Relaxed structures: Fm-3m Ca(110) on P63mc GaN(11-20)

4 cells of Ca(110) on 3 of GaN(11-20), with [001] along [1-100]; the film is strained by −0.8% and −1.0% in the plane and +0.5% along its normal. The learned potential PET-MAD placed the film on the substrate, for up to three pairs of terminations. DFT then relaxed up to 6 Å on each side of the interface, with the rest of the substrate held and the rest of the film rigid, and the same atoms of each slab alone.

The strained slab of Fm-3m Ca(110) alone (Ca24), relaxed in r2SCAN+rVV10:
24
Lattice="0 5.512 0 -15.5482 0 0 0 0 23.04" pbc="T T F"
Ca -12.497 5.495 6.694
Ca -8.609 5.494 6.695
Ca -4.724 5.493 6.695
Ca -0.835 5.493 6.696
Ca -14.433 2.739 8.59
Ca -10.547 2.739 8.591
Ca -6.66 2.74 8.59
Ca -2.772 2.74 8.589
Ca -12.483 5.501 10.512
Ca -8.595 5.5 10.514
Ca -4.708 5.5 10.515
Ca -0.823 5.501 10.514
Ca -14.428 2.746 12.498
Ca -10.541 2.746 12.498
Ca -6.654 2.746 12.498
Ca -2.767 2.746 12.498
Ca -12.491 5.495 14.436
Ca -8.604 5.495 14.436
Ca -4.717 5.495 14.436
Ca -0.83 5.495 14.436
Ca -14.44 2.739 16.346
Ca -10.552 2.739 16.346
Ca -6.665 2.739 16.346
Ca -2.778 2.739 16.346
